Relaxed structures: Fd-3m C(100) on Pbam PbZrO3(001)

10 cells of C(100) on 1 of PbZrO3(001), with [01-3] along [100]; the film is strained by +4.9% and +4.5% in the plane and −1.1% along its normal. The learned potential PET-MAD placed the film on the substrate, for up to three pairs of terminations. DFT then relaxed up to 6 Å on each side of the interface, with the rest of the substrate held and the rest of the film rigid, and the same atoms of each slab alone.

The strained slab of Fd-3m C(100) alone (C160H20), relaxed in r2SCAN+rVV10:
180
Lattice="5.8805 0 0 0 11.8044 0 0 0 28" pbc="T T F"
C 2.823 5.574 6.939
C 2.827 11.483 6.944
C 0.686 1.259 7.11
C 4.154 2.429 7.111
C 1.29 2.507 7.106
C 4.757 3.674 7.098
C 0.688 7.16 7.108
C 4.157 8.33 7.112
C 1.289 8.41 7.102
C 4.757 9.576 7.097
C 1.623 0.127 7.699
C 0.3 3.54 7.748
C 3.791 4.758 7.71
C 1.627 6.03 7.696
C 0.299 9.441 7.748
C 3.796 10.664 7.712
C 5.143 1.407 7.756
C 2.726 2.47 7.761
C 5.145 7.305 7.756
C 2.726 8.37 7.759
C 4.51 0.143 8.578
C 0.921 4.822 8.566
C 4.511 6.038 8.575
C 0.92 10.72 8.566
C 2.247 1.275 8.7
C 3.2 3.673 8.703
C 2.25 7.175 8.7
C 3.2 9.577 8.699
C 5.662 2.476 8.794
C 5.662 8.376 8.793
C 3.353 0.689 9.544
C 2.083 4.251 9.54
C 5.655 5.417 9.476
C 3.357 6.59 9.543
C 2.084 10.153 9.541
C 5.653 11.317 9.474
C 0.983 1.874 9.594
C 4.455 3.067 9.599
C 0.985 7.774 9.591
C 4.455 8.969 9.598
C 0.377 0.691 10.42
C 3.9 1.881 10.45
C 1.539 3.062 10.447
C 5.058 4.248 10.425
C 2.717 5.421 10.423
C 0.379 6.596 10.421
C 1.538 8.962 10.446
C 5.058 10.15 10.425
C 2.718 11.323 10.423
C 3.9 7.783 10.45
C 1.542 0.109 11.314
C 5.07 1.289 11.314
C 2.718 2.47 11.314
C 0.366 3.65 11.314
C 3.894 4.83 11.314
C 1.542 6.011 11.314
C 5.07 7.191 11.314
C 2.718 8.372 11.314
C 0.366 9.552 11.314
C 3.894 10.733 11.314
C 4.482 0.109 12.193
C 2.13 1.289 12.193
C 5.658 2.47 12.193
C 3.306 3.65 12.193
C 0.954 4.83 12.193
C 4.482 6.011 12.193
C 2.13 7.191 12.193
C 5.658 8.372 12.193
C 3.306 9.552 12.193
C 0.954 10.733 12.193
C 3.306 0.699 13.073
C 0.954 1.879 13.073
C 4.482 3.06 13.073
C 2.13 4.24 13.073
C 5.658 5.421 13.073
C 3.306 6.601 13.073
C 0.954 7.782 13.073
C 4.482 8.962 13.073
C 2.13 10.143 13.073
C 5.658 11.323 13.073
C 0.366 0.699 13.953
C 3.894 1.879 13.953
C 1.542 3.06 13.953
C 5.07 4.24 13.953
C 2.718 5.421 13.953
C 0.366 6.601 13.953
C 3.894 7.782 13.953
C 1.542 8.962 13.953
C 5.07 10.143 13.953
C 2.718 11.323 13.953
C 1.542 0.109 14.833
C 5.07 1.289 14.833
C 2.718 2.47 14.833
C 0.366 3.65 14.833
C 3.894 4.83 14.833
C 1.542 6.011 14.833
C 5.07 7.191 14.833
C 2.718 8.372 14.833
C 0.366 9.552 14.833
C 3.894 10.733 14.833
C 4.482 0.109 15.712
C 2.13 1.289 15.712
C 5.658 2.47 15.712
C 3.306 3.65 15.712
C 0.954 4.83 15.712
C 4.482 6.011 15.712
C 2.13 7.191 15.712
C 5.658 8.372 15.712
C 3.306 9.552 15.712
C 0.954 10.733 15.712
C 3.306 0.699 16.589
C 0.953 1.879 16.589
C 4.482 3.059 16.589
C 2.13 4.24 16.589
C 5.658 5.42 16.589
C 3.306 6.601 16.589
C 0.953 7.781 16.589
C 4.482 8.962 16.589
C 2.13 10.142 16.589
C 5.658 11.323 16.589
C 0.366 0.699 17.467
C 3.894 1.879 17.467
C 1.542 3.06 17.467
C 5.071 4.24 17.467
C 2.718 5.421 17.467
C 0.366 6.601 17.467
C 3.894 7.782 17.467
C 1.542 8.962 17.467
C 5.071 10.143 17.467
C 2.718 11.323 17.467
C 1.541 0.106 18.341
C 5.069 1.286 18.341
C 2.717 2.467 18.341
C 0.365 3.647 18.341
C 3.893 4.828 18.341
C 1.541 6.008 18.341
C 5.069 7.189 18.341
C 2.717 8.369 18.341
C 0.365 9.549 18.341
C 3.893 10.73 18.341
C 4.48 0.102 19.232
C 2.127 1.282 19.232
C 5.656 2.463 19.232
C 3.304 3.643 19.232
C 0.951 4.824 19.232
C 4.48 6.004 19.232
C 2.127 7.185 19.232
C 5.656 8.365 19.232
C 3.304 9.546 19.232
C 0.951 10.726 19.232
C 3.37 0.828 20.059
C 1.018 2.008 20.059
C 4.546 3.189 20.059
C 2.194 4.369 20.059
C 5.722 5.55 20.059
C 3.37 6.73 20.059
C 1.018 7.91 20.059
C 4.546 9.091 20.059
C 2.194 10.271 20.059
C 5.722 11.452 20.059
H 0.295 0.545 20.337
H 3.823 1.726 20.337
H 1.471 2.906 20.337
H 4.999 4.087 20.337
H 2.647 5.267 20.337
H 0.295 6.447 20.337
H 3.823 7.628 20.337
H 1.471 8.808 20.337
H 4.999 9.989 20.337
H 2.647 11.169 20.337
H 3.168 0.424 21.05
H 0.816 1.605 21.05
H 4.344 2.785 21.05
H 1.992 3.966 21.05
H 5.52 5.146 21.05
H 3.168 6.326 21.05
H 0.816 7.507 21.05
H 4.344 8.687 21.05
H 1.992 9.868 21.05
H 5.52 11.048 21.05

The interface (C160H20O72Pb24Zr24), relaxed in r2SCAN+rVV10:
300
Lattice="5.8805 0 0 0 11.8044 0 0 0 51.84" pbc="T T F"
Pb 1.123 1.361 6.623
Pb 4.069 4.543 6.631
Pb 1.805 7.257 6.638
Pb 4.75 10.448 6.638
O 4.814 0.945 6.761
O 1.878 4.953 6.762
O 3.997 6.843 6.764
O 1.06 10.867 6.763
O 0.334 2.697 8.443
O 3.272 3.201 8.442
O 2.614 8.608 8.443
O 5.556 9.095 8.438
Zr 4.384 1.483 8.728
Zr 1.443 4.419 8.729
Zr 4.435 7.383 8.728
Zr 1.496 10.324 8.728
O 5.875 5.896 8.796
O 2.944 11.802 8.799
O 2.935 5.903 9.266
O 5.878 11.8 9.268
Pb 1.174 1.439 10.803
O 4.551 1.85 10.791
O 1.608 4.05 10.791
Pb 4.113 4.468 10.804
Pb 1.763 7.347 10.805
O 4.275 7.749 10.79
O 1.337 9.956 10.791
Pb 4.701 10.369 10.805
O 0 0 12.455
O 2.94 5.902 12.455
O 2.94 0 12.662
O 0 5.902 12.662
Zr 4.36 1.469 12.842
Zr 1.42 4.433 12.842
Zr 4.46 7.371 12.842
Zr 1.52 10.335 12.842
O 0.182 2.816 13.108
O 3.122 3.086 13.108
O 2.759 8.718 13.108
O 5.699 8.989 13.108
O 4.705 1.11 14.894
Pb 1.231 1.52 14.894
Pb 4.172 4.382 14.894
O 1.764 4.792 14.894
O 4.116 7.013 14.894
Pb 1.709 7.422 14.894
Pb 4.649 10.284 14.894
O 1.176 10.694 14.894
O 0.182 2.816 16.68
O 3.122 3.086 16.68
O 2.759 8.718 16.68
O 5.699 8.989 16.68
Zr 4.36 1.469 16.945
Zr 1.42 4.433 16.945
Zr 4.46 7.371 16.945
Zr 1.52 10.335 16.945
O 2.94 0 17.125
O 0 5.902 17.125
O 0 0 17.332
O 2.94 5.902 17.332
Pb 1.189 1.45 18.99
O 4.562 1.858 18.99
O 1.622 4.045 18.99
Pb 4.129 4.452 18.99
Pb 1.752 7.352 18.99
O 4.259 7.76 18.99
O 1.319 9.947 18.99
Pb 4.692 10.354 18.99
O 0 0 20.648
O 2.94 5.902 20.648
O 2.94 0 20.855
O 0 5.902 20.855
Zr 4.36 1.469 21.035
Zr 1.42 4.433 21.035
Zr 4.46 7.371 21.035
Zr 1.52 10.335 21.035
O 0.182 2.816 21.301
O 3.122 3.086 21.301
O 2.759 8.718 21.301
O 5.699 8.989 21.301
O 4.705 1.11 23.087
Pb 1.231 1.52 23.087
Pb 4.172 4.382 23.087
O 1.764 4.792 23.087
O 4.116 7.013 23.087
Pb 1.709 7.422 23.087
Pb 4.649 10.284 23.087
O 1.176 10.694 23.087
O 0.159 2.836 24.835
O 3.111 3.076 24.849
O 2.788 8.752 24.84
O 5.72 8.961 24.844
Zr 1.437 4.416 25.105
Zr 1.494 10.317 25.106
Zr 4.391 1.489 25.194
Zr 4.441 7.385 25.194
O 2.917 0.005 25.382
O 5.85 5.858 25.372
O 2.911 5.907 25.522
O 5.858 11.77 25.519
Pb 1.381 1.362 27.091
Pb 1.637 7.287 27.091
Pb 4.534 10.361 27.145
O 4.484 1.948 27.206
O 1.603 3.945 27.171
Pb 4.266 4.438 27.157
O 4.292 7.859 27.203
O 1.36 9.881 27.175
O 0.017 0.016 28.648
O 0.021 5.907 28.596
O 2.811 0.185 28.724
O 2.828 6.056 28.731
Zr 1.457 4.524 29.081
Zr 1.535 10.432 29.089
Zr 4.481 1.301 29.336
Zr 4.53 7.184 29.325
O 0.172 3.016 29.819
O 3.233 3.439 29.825
O 0.178 8.909 29.804
O 3.245 9.335 29.83
C 5.603 2.347 31.013
C 5.609 8.254 31.007
C 3.565 4.045 31.091
C 4.311 5.602 31.09
C 3.569 9.946 31.095
C 4.31 11.502 31.093
C 1.205 5.327 31.289
C 1.2 11.226 31.284
C 1.835 0.696 31.353
C 1.837 6.599 31.36
C 3.273 0.574 31.932
C 0.888 1.801 31.891
C 4.55 3.103 31.897
C 3.276 6.475 31.933
C 0.891 7.708 31.89
C 4.552 9.004 31.897
C 2.224 4.311 31.957
C 5.635 5.41 31.955
C 2.222 10.212 31.954
C 5.634 11.314 31.954
C 1.573 3.036 32.746
C 1.576 8.939 32.746
C 3.872 1.869 32.76
C 5.152 4.203 32.846
C 3.875 7.769 32.76
C 5.153 10.106 32.844
C 0.267 0.697 32.881
C 0.269 6.601 32.878
C 2.753 11.276 32.948
C 2.756 5.376 32.951
C 5.037 1.285 33.719
C 2.722 2.447 33.662
C 0.401 3.62 33.7
C 5.041 7.188 33.72
C 2.725 8.35 33.662
C 0.4 9.52 33.7
C 1.53 0.081 33.763
C 3.934 4.803 33.756
C 1.531 5.985 33.763
C 3.933 10.705 33.756
C 4.487 0.089 34.616
C 2.127 1.27 34.595
C 5.663 2.451 34.594
C 3.323 3.619 34.596
C 0.966 4.803 34.611
C 4.487 5.992 34.615
C 2.129 7.173 34.595
C 5.663 8.354 34.596
C 3.324 9.522 34.597
C 0.965 10.704 34.611
C 3.314 0.676 35.484
C 0.961 1.857 35.484
C 4.49 3.037 35.484
C 2.138 4.218 35.484
C 5.666 5.398 35.484
C 3.314 6.579 35.484
C 0.961 7.759 35.484
C 4.49 8.94 35.484
C 2.138 10.12 35.484
C 5.666 11.3 35.484
C 0.373 0.676 36.363
C 3.902 1.857 36.363
C 1.549 3.037 36.363
C 5.078 4.218 36.363
C 2.726 5.398 36.363
C 0.373 6.579 36.363
C 3.902 7.759 36.363
C 1.549 8.94 36.363
C 5.078 10.12 36.363
C 2.726 11.3 36.363
C 1.549 0.086 37.243
C 5.078 1.267 37.243
C 2.726 2.447 37.243
C 0.373 3.627 37.243
C 3.902 4.808 37.243
C 1.549 5.988 37.243
C 5.078 7.169 37.243
C 2.726 8.349 37.243
C 0.373 9.53 37.243
C 3.902 10.71 37.243
C 4.49 0.086 38.123
C 2.138 1.267 38.123
C 5.666 2.447 38.123
C 3.314 3.627 38.123
C 0.961 4.808 38.123
C 4.49 5.988 38.123
C 2.138 7.169 38.123
C 5.666 8.349 38.123
C 3.314 9.53 38.123
C 0.961 10.71 38.123
C 3.314 0.676 39.002
C 0.961 1.857 39.002
C 4.49 3.037 39.002
C 2.138 4.218 39.002
C 5.666 5.398 39.002
C 3.314 6.579 39.002
C 0.961 7.759 39.002
C 4.49 8.94 39.002
C 2.138 10.12 39.002
C 5.666 11.3 39.002
C 0.373 0.676 39.882
C 3.902 1.857 39.882
C 1.549 3.037 39.882
C 5.078 4.218 39.882
C 2.726 5.398 39.882
C 0.373 6.579 39.882
C 3.902 7.759 39.882
C 1.549 8.94 39.882
C 5.078 10.12 39.882
C 2.726 11.3 39.882
C 1.549 0.086 40.758
C 5.077 1.266 40.758
C 2.725 2.447 40.758
C 0.373 3.627 40.758
C 3.901 4.808 40.758
C 1.549 5.988 40.758
C 5.077 7.169 40.758
C 2.725 8.349 40.758
C 0.373 9.529 40.758
C 3.901 10.71 40.758
C 4.49 0.086 41.636
C 2.138 1.267 41.636
C 5.666 2.447 41.636
C 3.314 3.627 41.636
C 0.962 4.808 41.636
C 4.49 5.988 41.636
C 2.138 7.169 41.636
C 5.666 8.349 41.636
C 3.314 9.53 41.636
C 0.962 10.71 41.636
C 3.313 0.673 42.51
C 0.961 1.854 42.51
C 4.489 3.034 42.51
C 2.137 4.215 42.51
C 5.665 5.395 42.51
C 3.313 6.576 42.51
C 0.961 7.756 42.51
C 4.489 8.937 42.51
C 2.137 10.117 42.51
C 5.665 11.297 42.51
C 0.371 0.67 43.402
C 3.899 1.85 43.402
C 1.547 3.031 43.402
C 5.075 4.211 43.402
C 2.723 5.391 43.402
C 0.371 6.572 43.402
C 3.899 7.752 43.402
C 1.547 8.933 43.402
C 5.075 10.113 43.402
C 2.723 11.294 43.402
C 1.613 0.215 44.229
C 5.142 1.395 44.229
C 2.79 2.576 44.229
C 0.437 3.756 44.229
C 3.966 4.937 44.229
C 1.613 6.117 44.229
C 5.142 7.298 44.229
C 2.79 8.478 44.229
C 0.437 9.658 44.229
C 3.966 10.839 44.229
H 2.067 1.113 44.507
H 5.595 2.293 44.507
H 3.243 3.474 44.507
H 0.89 4.654 44.507
H 4.419 5.835 44.507
H 2.067 7.015 44.507
H 5.595 8.196 44.507
H 3.243 9.376 44.507
H 0.89 10.556 44.507
H 4.419 11.737 44.507
H 4.94 0.992 45.22
H 2.587 2.172 45.22
H 0.235 3.353 45.22
H 3.764 4.533 45.22
H 1.411 5.714 45.22
H 4.94 6.894 45.22
H 2.587 8.074 45.22
H 0.235 9.255 45.22
H 3.764 10.435 45.22
H 1.411 11.616 45.22

The interface (C160H20O72Pb24Zr24), relaxed in r2SCAN+rVV10:
300
Lattice="5.8805 0 0 0 11.8044 0 0 0 53.76" pbc="T T F"
O 0.055 2.835 7.393
O 2.994 3.064 7.395
O 2.888 8.742 7.391
O 5.832 8.959 7.381
O 2.938 0.002 7.668
Zr 4.312 1.585 7.695
Zr 1.372 4.317 7.697
O 5.872 5.895 7.673
Zr 4.505 7.492 7.695
Zr 1.564 10.216 7.698
O 2.937 5.903 7.978
O 0.001 11.802 7.978
Pb 1.255 1.322 9.493
Pb 4.201 4.589 9.49
Pb 1.68 7.224 9.502
Pb 4.617 10.495 9.509
O 4.401 1.775 9.635
O 1.453 4.12 9.636
O 4.426 7.681 9.636
O 1.484 10.019 9.637
O 0.002 0 11.232
O 2.937 5.905 11.229
O 5.878 5.901 11.571
O 2.945 11.802 11.568
Zr 4.368 1.481 11.711
Zr 1.427 4.426 11.71
Zr 4.452 7.381 11.71
Zr 1.513 10.328 11.711
O 0.182 2.816 11.968
O 3.122 3.086 11.968
O 2.759 8.718 11.968
O 5.699 8.989 11.968
O 4.705 1.11 13.754
Pb 1.231 1.52 13.754
Pb 4.172 4.382 13.754
O 1.764 4.792 13.754
O 4.116 7.013 13.754
Pb 1.709 7.422 13.754
Pb 4.649 10.284 13.754
O 1.176 10.694 13.754
O 0.182 2.816 15.54
O 3.122 3.086 15.54
O 2.759 8.718 15.54
O 5.699 8.989 15.54
Zr 4.36 1.469 15.805
Zr 1.42 4.433 15.805
Zr 4.46 7.371 15.805
Zr 1.52 10.335 15.805
O 2.94 0 15.985
O 0 5.902 15.985
O 0 0 16.192
O 2.94 5.902 16.192
Pb 1.189 1.45 17.85
O 4.562 1.858 17.85
O 1.622 4.045 17.85
Pb 4.129 4.452 17.85
Pb 1.752 7.352 17.85
O 4.259 7.76 17.85
O 1.319 9.947 17.85
Pb 4.692 10.354 17.85
O 0 0 19.508
O 2.94 5.902 19.508
O 2.94 0 19.715
O 0 5.902 19.715
Zr 4.36 1.469 19.896
Zr 1.42 4.433 19.896
Zr 4.46 7.371 19.896
Zr 1.52 10.335 19.896
O 0.182 2.816 20.161
O 3.122 3.086 20.161
O 2.759 8.718 20.161
O 5.699 8.989 20.161
O 4.705 1.11 21.947
Pb 1.231 1.52 21.947
Pb 4.172 4.382 21.947
O 1.764 4.792 21.947
O 4.116 7.013 21.947
Pb 1.709 7.422 21.947
Pb 4.649 10.284 21.947
O 1.176 10.694 21.947
O 0.182 2.816 23.733
O 3.122 3.086 23.733
O 2.759 8.718 23.733
O 5.699 8.989 23.733
Zr 4.36 1.469 23.998
Zr 1.42 4.433 23.998
Zr 4.46 7.371 23.998
Zr 1.52 10.335 23.998
O 2.94 0 24.178
O 0 5.902 24.178
O 0 0 24.385
O 2.94 5.902 24.385
O 1.706 4.03 26.001
Pb 1.657 7.279 25.973
Pb 4.565 10.607 26
O 4.231 1.534 26.093
Pb 4.143 4.453 26.126
O 4.213 7.855 26.064
O 1.542 9.941 26.099
Pb 1.448 1.596 26.32
O 5.766 5.94 27.623
O 2.907 5.922 27.663
O 0.039 11.754 27.824
O 5.8 2.942 27.867
Zr 1.283 4.53 28.027
Zr 4.429 7.459 27.987
Zr 1.485 10.274 28.029
Zr 4.378 1.438 28.067
O 2.975 11.666 28.079
O 2.789 2.698 28.257
O 0.017 8.798 28.357
O 2.887 8.741 28.782
O 1.656 4.455 29.946
Pb 1.332 2.154 30.272
Pb 3.996 4.531 30.352
Pb 1.565 7.362 30.353
Pb 4.4 10.061 30.399
O 4.279 6.766 30.952
O 4.482 1.051 31.053
O 0.935 11.305 31.061
C 4.456 0.903 32.28
C 4.596 7.164 32.279
C 5.365 8.657 32.328
C 0.917 11.363 32.289
C 2.365 2.481 32.364
C 3.095 3.941 32.397
C 2.26 8.322 32.359
C 3.023 9.797 32.362
C 5.871 3.724 32.508
C 0.62 4.999 32.534
C 5.613 0.218 33.083
C 3.312 1.493 33.129
C 5.577 6.129 33.134
C 0.874 8.481 33.147
C 2.048 10.757 33.127
C 1.004 2.711 33.173
C 4.433 3.79 33.213
C 2.055 4.856 33.153
C 3.276 7.411 33.153
C 4.348 9.529 33.193
C 2.674 0.221 33.989
C 0.361 1.439 33.998
C 2.656 6.136 33.967
C 0.367 7.267 34.036
C 4.976 10.798 34.006
C 3.948 2.581 34.095
C 4.919 5.004 34.089
C 1.397 9.66 34.076
C 1.526 3.772 34.172
C 3.828 8.461 34.153
C 1.507 0.814 34.888
C 5.066 1.99 34.938
C 3.806 5.559 34.938
C 1.498 6.702 34.912
C 0.277 10.253 34.931
C 3.835 11.429 34.892
C 2.706 3.175 34.984
C 0.306 4.37 34.983
C 5.021 7.875 34.963
C 2.634 9.065 34.97
C 4.446 0.803 35.804
C 2.097 1.987 35.818
C 5.618 3.178 35.835
C 3.257 4.36 35.837
C 0.902 5.537 35.826
C 4.425 6.714 35.83
C 2.07 7.886 35.825
C 5.601 9.067 35.827
C 3.236 10.254 35.816
C 0.89 11.439 35.801
C 5.606 0.22 36.703
C 3.254 1.4 36.703
C 0.902 2.58 36.703
C 4.43 3.761 36.703
C 2.078 4.941 36.703
C 5.606 6.122 36.703
C 3.254 7.302 36.703
C 0.902 8.483 36.703
C 4.43 9.663 36.703
C 2.078 10.844 36.703
C 2.666 0.22 37.583
C 0.314 1.4 37.583
C 3.842 2.58 37.583
C 1.49 3.761 37.583
C 5.018 4.941 37.583
C 2.666 6.122 37.583
C 0.314 7.302 37.583
C 3.842 8.483 37.583
C 1.49 9.663 37.583
C 5.018 10.844 37.583
C 1.49 0.81 38.463
C 5.018 1.99 38.463
C 2.666 3.171 38.463
C 0.314 4.351 38.463
C 3.842 5.532 38.463
C 1.49 6.712 38.463
C 5.018 7.892 38.463
C 2.666 9.073 38.463
C 0.314 10.253 38.463
C 3.842 11.434 38.463
C 4.43 0.81 39.342
C 2.078 1.99 39.342
C 5.606 3.171 39.342
C 3.254 4.351 39.342
C 0.902 5.532 39.342
C 4.43 6.712 39.342
C 2.078 7.892 39.342
C 5.606 9.073 39.342
C 3.254 10.253 39.342
C 0.902 11.434 39.342
C 5.606 0.22 40.222
C 3.254 1.4 40.222
C 0.902 2.58 40.222
C 4.43 3.761 40.222
C 2.078 4.941 40.222
C 5.606 6.122 40.222
C 3.254 7.302 40.222
C 0.902 8.483 40.222
C 4.43 9.663 40.222
C 2.078 10.844 40.222
C 2.666 0.22 41.102
C 0.314 1.4 41.102
C 3.842 2.58 41.102
C 1.49 3.761 41.102
C 5.018 4.941 41.102
C 2.666 6.122 41.102
C 0.314 7.302 41.102
C 3.842 8.483 41.102
C 1.49 9.663 41.102
C 5.018 10.844 41.102
C 1.489 0.809 41.978
C 5.018 1.99 41.978
C 2.666 3.17 41.978
C 0.313 4.351 41.978
C 3.842 5.531 41.978
C 1.489 6.712 41.978
C 5.018 7.892 41.978
C 2.666 9.072 41.978
C 0.313 10.253 41.978
C 3.842 11.433 41.978
C 4.43 0.81 42.856
C 2.078 1.99 42.856
C 5.606 3.171 42.856
C 3.254 4.351 42.856
C 0.902 5.532 42.856
C 4.43 6.712 42.856
C 2.078 7.892 42.856
C 5.606 9.073 42.856
C 3.254 10.253 42.856
C 0.902 11.434 42.856
C 5.605 0.217 43.73
C 3.253 1.397 43.73
C 0.901 2.578 43.73
C 4.429 3.758 43.73
C 2.077 4.938 43.73
C 5.605 6.119 43.73
C 3.253 7.299 43.73
C 0.901 8.48 43.73
C 4.429 9.66 43.73
C 2.077 10.841 43.73
C 2.663 0.213 44.621
C 0.311 1.393 44.621
C 3.84 2.574 44.621
C 1.487 3.754 44.621
C 5.016 4.935 44.621
C 2.663 6.115 44.621
C 0.311 7.295 44.621
C 3.84 8.476 44.621
C 1.487 9.656 44.621
C 5.016 10.837 44.621
C 1.554 0.939 45.449
C 5.082 2.119 45.449
C 2.73 3.299 45.449
C 0.378 4.48 45.449
C 3.906 5.66 45.449
C 1.554 6.841 45.449
C 5.082 8.021 45.449
C 2.73 9.202 45.449
C 0.378 10.382 45.449
C 3.906 11.562 45.449
H 4.359 0.656 45.727
H 2.007 1.837 45.727
H 5.535 3.017 45.727
H 3.183 4.197 45.727
H 0.831 5.378 45.727
H 4.359 6.558 45.727
H 2.007 7.739 45.727
H 5.535 8.919 45.727
H 3.183 10.1 45.727
H 0.831 11.28 45.727
H 1.352 0.535 46.44
H 4.88 1.715 46.44
H 2.528 2.896 46.44
H 0.176 4.076 46.44
H 3.704 5.257 46.44
H 1.352 6.437 46.44
H 4.88 7.618 46.44
H 2.528 8.798 46.44
H 0.176 9.979 46.44
H 3.704 11.159 46.44
